Relaxed structures from a DFT study of the aqueous oxidation of the Si-Sn bond of SiF3-SnH3 (a cluster model of SiGeSn) by peracetic acid; 3 further explicit waters, multistep oxidation

They can include metastable forms and fragments. Learned potentials proposed many of the starting structures.

The reactants' complex (2 C, 3 F, 13 H, 6 O, 1 Si and 1 Sn atoms, singlet), relaxed in B3LYP-D4 in a continuum of water:
26
pbc="F F F"
F -1.894 -0.063 -3.302
Si -1.604 0.548 -1.826
F -2.224 2.029 -1.965
F -0.007 0.725 -1.87
Sn -2.644 -1.008 -0.068
O 1.963 -0.574 1.866
O 1.536 -1.392 0.772
C 2.038 -0.993 -0.416
C 1.644 -1.963 -1.489
O 2.726 -0.002 -0.555
O -0.351 0.207 2.783
O 1.653 2.499 0.291
O -0.94 1.706 0.602
H -3.67 -2.096 -0.902
H -3.546 -0.055 1.022
H -1.398 -1.853 0.725
H -1.507 2.474 0.765
H 1.769 -1.489 -2.469
H 0.608 -2.3 -1.349
H 2.303 -2.844 -1.422
H -0.678 0.753 2.021
H -0.955 -0.55 2.828
H 2.111 1.652 0.108
H 2.027 2.805 1.132
H 1.064 -0.287 2.246
H -0.026 2.07 0.472

The products' complex (2 C, 3 F, 13 H, 6 O, 1 Si and 1 Sn atoms, singlet), relaxed in B3LYP-D4 in a continuum of water:
26
pbc="F F F"
F 3.212 0.379 4.016
Si 1.66 0.524 3.656
F 1.189 1.846 4.421
F 0.959 -0.68 4.442
Sn 1.335 -0.932 0.504
O 1.35 0.561 2.124
O -0.784 0.951 -1.769
C -1.805 0.845 -1.087
C -2.942 -0.067 -1.44
O -1.967 1.505 0.041
O 1.237 -2.526 -1.292
O -0.005 -1.222 -3.265
O 0.146 2.715 0.957
H 2.032 0.168 -0.579
H -0.342 -1.14 0.588
H 2.342 -2.032 1.321
H 0.782 -2.101 -2.077
H -2.971 -0.242 -2.523
H -3.899 0.331 -1.08
H -2.76 -1.032 -0.936
H 2.113 -2.8 -1.609
H 0.745 3.053 0.274
H -0.796 -1.674 -3.597
H -0.344 -0.42 -2.799
H 0.642 1.979 1.397
H -1.126 2.011 0.313

An intermediate (2 C, 3 F, 13 H, 6 O, 1 Si and 1 Sn atoms, singlet), relaxed in B3LYP-D4 in a continuum of water:
26
pbc="F F F"
F -0.268 -3.328 -0.235
Si 0.613 -2.188 -1.016
F -0.151 -1.816 -2.419
F 1.569 -3.352 -1.78
Sn 2.755 -1.023 -0.084
O -0.211 -0.842 -0.154
O -1.675 -0.853 -0.285
C -2.154 0.243 -0.887
C -3.648 0.176 -1.013
O -1.465 1.167 -1.282
O -0.149 0.044 2.427
O 0.88 2.344 -0.553
O 0.853 2.292 1.943
H 4.132 -2.03 -0.314
H 2.703 -0.61 1.581
H 3.085 0.439 -0.939
H -0.118 -0.387 1.537
H -3.899 0.194 -2.085
H -4.075 1.076 -0.547
H -4.064 -0.726 -0.549
H 0.426 -0.494 2.994
H 0.459 1.348 2.2
H 0.09 1.822 -0.838
H 1.65 1.837 -0.864
H 0.895 2.33 0.882
H 1.766 2.335 2.28

A reactant or product on its own (3 F, 3 H, 1 O, 1 Si and 1 Sn atoms, singlet), relaxed in B3LYP-D4 in a continuum of water:
9
pbc="F F F"
F 1.098 1.911 1.273
Si -0.186 1.545 0.396
F -0.517 2.868 -0.43
F -1.373 1.4 1.454
O 0.003 0.302 -0.532
Sn 0.217 -1.753 -0.535
H -1.25 -2.238 -1.24
H 1.603 -1.926 -1.502
H 0.406 -2.109 1.116
